Relaxed structures: P4/nmm CaHI(001) on Pna21 ZnCl2(010)

5 cells of CaHI(001) on 2 of ZnCl2(010), with [2-10] along [101]; the film is strained by +0.4% and −4.5% in the plane and +3.5% along its normal. The learned potential PET-MAD placed the film on the substrate, for up to three pairs of terminations. DFT then relaxed up to 6 Å on each side of the interface, with the rest of the substrate held and the rest of the film rigid, and the same atoms of each slab alone.

The interface (30 Ca, 40 Cl, 30 H, 30 I and 20 Zn atoms), relaxed in r2SCAN+rVV10:
150
Lattice="6.0558 6.3673 0 -6.0558 6.3673 0 0 0 57.6" pbc="T T F"
Cl -2.131 2.832 6.543
Cl -2.131 9.199 6.543
Cl -5.19 6.831 6.782
Cl 0.866 6.831 6.782
Zn -3.108 7.508 7.31
Zn 2.947 7.508 7.31
Zn 0.008 5.844 8.645
Cl -2.261 5.902 8.649
Cl 3.794 5.902 8.649
Zn 0.008 12.212 8.645
Cl 0.779 3.71 8.741
Cl 0.779 10.078 8.741
Cl -5.291 6.892 10.533
Cl 0.765 6.892 10.533
Cl -2.277 2.723 10.592
Zn 0.001 2.659 10.596
Zn 0.001 9.026 10.596
Cl -2.277 9.091 10.592
Cl 0.743 3.648 12.5
Zn -3.039 3.723 12.487
Zn 3.016 3.723 12.487
Cl -2.274 5.857 12.507
Cl 3.781 5.857 12.507
Cl 0.743 10.015 12.5
Cl -2.274 2.673 14.353
Cl -5.312 6.832 14.36
Cl 0.743 6.832 14.36
Zn -3.039 6.907 14.373
Zn 3.016 6.907 14.373
Cl -2.274 9.041 14.353
Cl 0.754 3.694 16.273
Zn -0.012 5.828 16.252
Cl -2.285 5.903 16.265
Cl 3.771 5.903 16.265
Cl 0.754 10.061 16.273
Zn -0.012 12.195 16.252
Zn -0.012 2.644 18.139
Cl -2.284 2.719 18.125
Cl -5.302 6.878 18.118
Cl 0.754 6.878 18.118
Zn -0.012 9.012 18.139
Cl -2.285 9.087 18.125
Zn -3.029 3.695 20.038
Cl 0.749 3.666 20.023
Zn 3.021 3.695 20.033
Cl 0.753 10.004 20.031
Cl -2.261 5.832 20.074
Cl 3.794 5.831 20.093
Cl -2.206 2.625 21.855
Zn -3.012 6.888 21.947
Cl -5.282 6.952 21.926
Cl -2.247 9.027 21.888
Cl 0.749 6.758 22.038
Zn 3.011 6.886 21.965
Zn -0.1 11.653 23.146
Zn -0.112 5.234 23.468
Cl 0.941 9.901 23.666
Cl -2.235 5.865 23.815
Cl 3.916 5.909 23.806
Cl 0.879 3.53 24.214
I -1.708 2.195 27.194
I -0.46 6.031 27.2
I -4.119 7.274 27.19
I 3.159 4.732 27.269
I 0.721 9.836 27.307
Ca 0.724 3.458 28.817
Ca -2.9 4.743 28.837
Ca 5.575 6.022 28.854
Ca 1.949 7.291 28.856
Ca -1.701 8.558 28.854
H 0.124 1.562 30.071
H 2.534 2.82 30.089
H -1.083 4.107 30.078
H -4.714 5.39 30.097
H 1.327 5.375 30.073
H -2.296 6.647 30.07
H 3.761 6.659 30.101
H 0.12 7.912 30.098
H 2.559 9.2 30.085
H -1.094 10.473 30.093
Ca -1.69 2.198 31.328
Ca 3.147 4.74 31.317
Ca -0.48 6.012 31.329
Ca -4.116 7.288 31.329
Ca 0.73 9.836 31.311
I 0.73 3.467 32.934
I -2.904 4.741 32.934
I 5.574 6.014 32.934
I 1.941 7.288 32.934
I -1.693 8.561 32.934
I -1.695 2.195 36.258
I 3.15 4.742 36.258
I -0.484 6.015 36.258
I -4.117 7.288 36.258
I 0.727 9.835 36.258
Ca 0.728 3.468 37.882
Ca -2.905 4.742 37.882
Ca 5.573 6.015 37.882
Ca 1.939 7.288 37.882
Ca -1.694 8.562 37.882
H 0.123 1.559 39.118
H 2.546 2.83 39.138
H -1.087 4.104 39.138
H -4.721 5.377 39.138
H 1.335 5.379 39.118
H -2.299 6.652 39.118
H 3.758 6.651 39.138
H 0.124 7.924 39.138
H 2.546 9.199 39.118
H -1.088 10.473 39.118
Ca -1.693 2.195 40.372
Ca 3.151 4.742 40.372
Ca -0.482 6.015 40.372
Ca -4.116 7.289 40.372
Ca 0.729 9.835 40.372
I 0.73 3.467 41.998
I -2.904 4.741 41.998
I 5.574 6.014 41.998
I 1.941 7.288 41.998
I -1.693 8.561 41.998
I -1.695 2.195 45.322
I 3.15 4.742 45.322
I -0.484 6.015 45.322
I -4.117 7.288 45.322
I 0.727 9.835 45.322
Ca 0.728 3.468 46.947
Ca -2.905 4.742 46.947
Ca 5.573 6.015 46.947
Ca 1.939 7.288 46.947
Ca -1.694 8.562 46.947
H 0.122 1.561 48.178
H 2.545 2.832 48.197
H -1.089 4.106 48.197
H -4.722 5.379 48.197
H 1.333 5.381 48.178
H -2.301 6.655 48.178
H 3.756 6.653 48.197
H 0.122 7.926 48.197
H 2.544 9.202 48.178
H -1.09 10.475 48.178
Ca -1.696 2.198 49.43
Ca 3.149 4.745 49.43
Ca -0.484 6.018 49.43
Ca -4.118 7.292 49.43
Ca 0.727 9.839 49.43
I 0.728 3.472 51.06
I -2.905 4.745 51.06
I 5.573 6.019 51.06
I 1.939 7.292 51.06
I -1.694 8.565 51.06

The strained slab of P4/nmm CaHI(001) alone (30 Ca, 30 H and 30 I atoms), relaxed in r2SCAN+rVV10:
90
Lattice="6.0558 6.3673 0 -6.0558 6.3673 0 0 0 38.4" pbc="T T F"
I 0.535 4.454 7.276
I -3.098 5.727 7.277
I 5.38 7 7.276
I 1.747 8.274 7.277
I -1.887 9.548 7.277
Ca 1.745 1.908 8.907
Ca -1.889 3.182 8.906
Ca 2.956 5.729 8.903
Ca -0.678 7.002 8.905
Ca 0.534 10.822 8.907
H 2.352 3.816 10.138
H -1.282 5.089 10.139
H -4.915 6.363 10.14
H 3.562 7.638 10.138
H -0.071 8.911 10.138
H -0.072 2.545 10.157
H 4.773 5.091 10.155
H 1.138 6.366 10.155
H -2.495 7.639 10.156
H 2.351 10.185 10.156
Ca 0.535 4.454 11.39
Ca -3.099 5.726 11.392
Ca 5.378 7 11.388
Ca 1.745 8.273 11.389
Ca -1.888 9.548 11.39
I 1.748 1.904 12.997
I -1.885 3.178 12.997
I 2.959 5.724 12.997
I -0.674 6.998 12.997
I 0.537 10.818 12.997
I 0.535 4.452 16.321
I -3.099 5.725 16.321
I 5.379 6.998 16.321
I 1.746 8.272 16.321
I -1.888 9.545 16.321
Ca 1.747 1.905 17.946
Ca -1.887 3.178 17.946
Ca 2.958 5.725 17.946
Ca -0.676 6.999 17.946
Ca 0.536 10.819 17.946
H -0.069 2.54 19.201
H 2.353 3.815 19.181
H -1.28 5.089 19.181
H 4.776 5.087 19.201
H -4.914 6.362 19.181
H 1.143 6.361 19.201
H -2.491 7.634 19.201
H 3.564 7.636 19.181
H -0.069 8.909 19.181
H 2.354 10.181 19.201
Ca 0.536 4.452 20.436
Ca -3.097 5.725 20.436
Ca 5.381 6.999 20.436
Ca 1.748 8.272 20.436
Ca -1.886 9.546 20.436
I 1.748 1.904 22.061
I -1.885 3.178 22.061
I 2.959 5.724 22.061
I -0.674 6.998 22.061
I 0.537 10.818 22.061
I 0.535 4.452 25.385
I -3.099 5.725 25.385
I 5.379 6.998 25.385
I 1.746 8.272 25.385
I -1.888 9.545 25.385
Ca 1.747 1.905 27.01
Ca -1.887 3.178 27.01
Ca 2.958 5.725 27.01
Ca -0.676 6.999 27.01
Ca 0.536 10.819 27.01
H 2.351 3.818 28.241
H -1.282 5.092 28.241
H -4.916 6.365 28.241
H 3.562 7.638 28.241
H -0.071 8.912 28.241
H -0.07 2.543 28.26
H 4.774 5.089 28.26
H 1.141 6.363 28.26
H -2.493 7.636 28.26
H 2.352 10.183 28.26
Ca 0.534 4.455 29.493
Ca -3.099 5.728 29.493
Ca 5.379 7.002 29.493
Ca 1.745 8.275 29.493
Ca -1.888 9.549 29.493
I 1.746 1.908 31.124
I -1.887 3.182 31.124
I 2.958 5.729 31.124
I -0.676 7.002 31.124
I 0.535 10.822 31.124

The interface (30 Ca, 40 Cl, 30 H, 30 I and 20 Zn atoms), relaxed in r2SCAN+rVV10:
150
Lattice="6.0558 6.3673 0 -6.0558 6.3673 0 0 0 60.48" pbc="T T F"
Cl 0.786 3.21 7.713
Cl 0.786 9.578 7.713
Cl -2.35 5.823 8.235
Cl 3.706 5.823 8.235
Zn -3.478 3.917 8.552
Zn 2.578 3.917 8.552
Cl -2.231 2.721 10.021
Cl -2.231 9.088 10.021
Cl -5.292 6.768 10.095
Cl 0.764 6.768 10.095
Zn -3.014 6.984 10.089
Zn 3.042 6.984 10.089
Cl 0.75 3.685 12.039
Zn 0.004 5.832 12.016
Cl -2.27 5.943 11.981
Cl 3.786 5.943 11.981
Cl 0.75 10.053 12.039
Zn 0.004 12.199 12.016
Zn -0.012 2.644 13.912
Cl -2.284 2.719 13.899
Cl -5.302 6.878 13.892
Cl 0.754 6.878 13.892
Zn -0.012 9.012 13.912
Cl -2.285 9.087 13.899
Cl 0.743 3.648 15.804
Zn -3.039 3.723 15.791
Zn 3.016 3.723 15.791
Cl -2.274 5.857 15.811
Cl 3.781 5.857 15.811
Cl 0.743 10.015 15.804
Cl -2.274 2.673 17.657
Cl -5.312 6.832 17.664
Cl 0.743 6.832 17.664
Zn -3.039 6.907 17.677
Zn 3.016 6.907 17.677
Cl -2.274 9.041 17.657
Cl 0.754 3.694 19.577
Zn -0.012 5.828 19.556
Cl -2.285 5.903 19.57
Cl 3.771 5.903 19.57
Cl 0.754 10.061 19.577
Zn -0.012 12.195 19.556
Cl -2.248 2.707 21.449
Cl -5.245 6.903 21.41
Cl 0.74 6.859 21.425
Zn -0.024 9.004 21.445
Zn 0.024 2.676 21.455
Cl -2.288 9.067 21.521
Cl 3.92 5.901 23.044
Zn -3.017 3.533 23.418
Cl 0.778 3.635 23.367
Zn 3.069 3.871 23.414
Cl -2.372 5.743 23.407
Cl 0.771 9.83 23.415
Zn -3.708 7.052 24.604
Zn 4.218 6.772 25.174
Cl -2.503 8.824 25.159
Cl -2.082 2.668 25.276
Cl -5.555 6.362 25.527
Cl 2.858 5.596 26.357
I 0.494 4.44 28.933
I -3.119 5.751 28.862
I 1.729 8.301 28.921
I 5.363 7.027 28.976
I -1.894 9.545 28.957
Ca 2.932 5.734 30.513
Ca -0.691 7.008 30.537
Ca 0.526 10.828 30.545
Ca 1.735 1.92 30.555
Ca -1.909 3.194 30.552
H -0.087 2.555 31.801
H 2.337 3.829 31.775
H -1.306 5.105 31.773
H 4.756 5.101 31.783
H -4.918 6.368 31.774
H 1.126 6.37 31.781
H -2.506 7.636 31.792
H 3.541 7.644 31.774
H -0.078 8.917 31.781
H 2.339 10.205 31.791
Ca 0.521 4.465 33.02
Ca -3.111 5.738 33.039
Ca 5.363 7.007 33.014
Ca 1.733 8.279 33.022
Ca -1.9 9.558 33.015
I 1.733 1.915 34.633
I -1.901 3.189 34.633
I 2.944 5.736 34.633
I -0.69 7.009 34.633
I 0.522 10.83 34.633
I 0.519 4.463 37.957
I -3.114 5.736 37.957
I 5.364 7.01 37.957
I 1.73 8.283 37.957
I -1.903 9.557 37.957
Ca 1.731 1.916 39.582
Ca -1.902 3.19 39.582
Ca 2.942 5.736 39.582
Ca -0.691 7.01 39.582
Ca 0.52 10.83 39.582
H -0.084 2.552 40.837
H 2.338 3.827 40.817
H -1.296 5.1 40.817
H 4.761 5.099 40.837
H -4.929 6.374 40.817
H 1.127 6.372 40.837
H -2.506 7.646 40.837
H 3.549 7.647 40.817
H -0.085 8.921 40.817
H 2.338 10.193 40.837
Ca 0.521 4.463 42.072
Ca -3.113 5.737 42.072
Ca 5.366 7.01 42.072
Ca 1.732 8.284 42.072
Ca -1.901 9.557 42.072
I 1.733 1.915 43.698
I -1.901 3.189 43.698
I 2.944 5.736 43.698
I -0.69 7.009 43.698
I 0.522 10.83 43.698
I 0.519 4.463 47.022
I -3.114 5.736 47.022
I 5.364 7.01 47.022
I 1.73 8.283 47.022
I -1.903 9.557 47.022
Ca 1.731 1.916 48.646
Ca -1.902 3.19 48.646
Ca 2.942 5.736 48.646
Ca -0.691 7.01 48.646
Ca 0.52 10.83 48.646
H -0.086 2.554 49.896
H 2.336 3.829 49.877
H -1.298 5.103 49.877
H 4.759 5.101 49.896
H -4.931 6.376 49.877
H 1.125 6.374 49.896
H -2.508 7.648 49.896
H 3.547 7.65 49.877
H -0.087 8.923 49.877
H 2.336 10.195 49.896
Ca 0.519 4.466 51.13
Ca -3.115 5.74 51.13
Ca 5.363 7.013 51.13
Ca 1.73 8.287 51.13
Ca -1.904 9.56 51.13
I 1.731 1.92 52.76
I -1.902 3.193 52.76
I 2.942 5.74 52.76
I -0.691 7.014 52.76
I 0.52 10.834 52.76
